Relaxed structures: Pm-3m LaSn3(111) on Pm-3n Mo3Ge(111)

1 cell of LaSn3(111) on 1 of Mo3Ge(111), with [1-10] along [10-1]; the film is strained by +3.1% and +3.1% in the plane and −2.3% along its normal. The learned potential PET-MAD placed the film on the substrate, for up to three pairs of terminations. DFT then relaxed up to 6 Å on each side of the interface, with the rest of the substrate held and the rest of the film rigid, and the same atoms of each slab alone.

The interface (9 Ge, 5 La, 27 Mo and 15 Sn atoms), relaxed in r2SCAN+rVV10:
56
Lattice="6.9746 0 0 -3.4873 6.0401 0 0 0 38.4" pbc="T T F"
Ge 3.486 6.038 6.896
Mo 4.251 0.513 7.623
Mo 1.83 2.096 7.623
Mo 4.395 3.415 7.622
Ge 0.001 4.024 8.183
Mo 1.775 0.06 8.86
Mo 6.036 1.503 8.858
Mo 2.657 4.476 8.862
Ge 3.491 2.014 9.712
Mo 0.87 2.528 10.319
Mo -1.73 4.024 10.322
Mo 0.863 5.527 10.321
Ge 0.002 0.001 11.001
Mo 2.615 0.485 11.732
Mo 5.248 2.022 11.732
Mo 2.599 3.532 11.733
Ge 0 4.027 12.447
Mo 5.231 0 13.159
Mo 0.872 1.51 13.159
Mo -2.615 4.53 13.159
Ge 3.489 2.011 13.844
Mo -0.876 2.517 14.572
Mo 1.744 4.021 14.568
Mo -0.874 5.54 14.58
Ge -3.483 6.037 15.308
Mo 4.356 0.519 15.989
Mo 1.762 2.005 15.978
Mo 4.345 3.502 15.987
Ge 0 4.04 16.663
Mo -0.808 1.513 17.431
Mo 2.606 4.604 17.443
Mo -1.767 5.971 17.472
Ge 3.439 2.005 18.085
Mo 0.937 2.648 18.693
Mo -1.738 3.914 18.75
Mo 0.802 5.619 18.752
Sn 3.043 4.367 20.342
Sn 5.861 1.301 20.359
La 2.242 0.976 20.952
Sn 0.051 4.008 21.062
La 2.156 5.237 23.514
Sn 0.537 2.102 23.618
Sn 3.855 2.181 23.572
Sn -1.367 5.274 23.696
Sn 0.419 0.132 26.243
Sn 3.906 0.132 26.243
La -1.325 3.152 26.243
Sn 2.162 3.152 26.243
La 2.154 1.139 28.883
Sn 5.643 1.24 28.945
Sn 0.329 4.111 28.944
Sn 3.982 4.11 28.942
La 2.156 5.165 31.425
Sn 0.196 2.273 31.607
Sn 4.117 2.271 31.61
Sn -1.328 4.916 31.606

The strained slab of Pm-3m LaSn3(111) alone (5 La and 15 Sn atoms), relaxed in r2SCAN+rVV10:
20
Lattice="6.9746 0 0 -3.4873 6.0401 0 0 0 24" pbc="T T F"
Sn 5.595 1.401 6.619
Sn 0.142 4.033 6.619
Sn 4.097 4.025 6.636
La 2.098 1.15 6.779
Sn 0.36 2.154 9.308
Sn 3.882 2.155 9.293
Sn -1.368 5.144 9.293
La 2.115 5.167 9.289
Sn 0.383 0.128 11.997
Sn 3.87 0.128 11.997
La -1.361 3.148 11.997
Sn 2.127 3.148 11.997
La 2.118 1.135 14.637
Sn 5.607 1.236 14.7
Sn 0.293 4.107 14.699
Sn 3.947 4.106 14.696
La 2.12 5.161 17.18
Sn 0.161 2.269 17.361
Sn 4.081 2.267 17.364
Sn -1.363 4.912 17.361

The interface (9 Ge, 5 La, 27 Mo and 15 Sn atoms), relaxed in r2SCAN+rVV10:
56
Lattice="6.9746 0 0 -3.4873 6.0401 0 0 0 38.4" pbc="T T F"
Mo 4.186 0.536 7.141
Mo 1.884 2.137 7.14
Mo 4.403 3.345 7.145
Ge 0.003 4.023 7.553
Mo 1.764 0.048 8.302
Mo 6.054 1.497 8.303
Mo 2.651 4.495 8.305
Ge 3.491 2.011 9.225
Mo 0.861 2.529 9.738
Mo -1.724 4.032 9.739
Mo 0.866 5.518 9.741
Ge 0.002 0 10.433
Mo 2.605 0.478 11.174
Mo 5.259 2.017 11.172
Mo 2.598 3.544 11.173
Ge 0 4.027 11.88
Mo 5.231 0 12.592
Mo 0.872 1.51 12.592
Mo -2.615 4.53 12.592
Ge 3.487 2.013 13.304
Mo -0.872 2.518 14.01
Mo 1.736 4.027 14.018
Mo -0.863 5.538 14.007
Ge -3.479 6.033 14.748
Mo 4.338 0.529 15.421
Mo 1.755 2.007 15.42
Mo 4.363 3.501 15.445
Ge -0.011 4.042 16.128
Mo -0.87 1.562 16.825
Mo 2.541 4.536 16.83
Mo -1.697 5.987 16.865
Ge 3.45 2.067 17.605
Mo 0.872 2.597 18.185
Mo 0.816 5.651 18.218
Mo -1.679 3.908 18.366
Ge -3.424 5.952 18.729
Sn 5.666 1.55 20.279
Sn 0.619 4.12 20.531
La 2.341 1.011 20.584
Sn 3.968 4.125 20.868
Sn 0.515 2.069 23.313
Sn -1.388 5.206 23.386
La 2.073 5.212 23.368
Sn 3.716 2.094 23.464
Sn 0.408 0.112 26.046
Sn 3.895 0.112 26.046
La -1.336 3.132 26.046
Sn 2.152 3.132 26.046
La 2.143 1.119 28.686
Sn 5.632 1.22 28.748
Sn 0.318 4.091 28.747
Sn 3.971 4.09 28.745
La 2.145 5.146 31.228
Sn 0.185 2.253 31.41
Sn 4.106 2.251 31.413
Sn -1.339 4.896 31.409
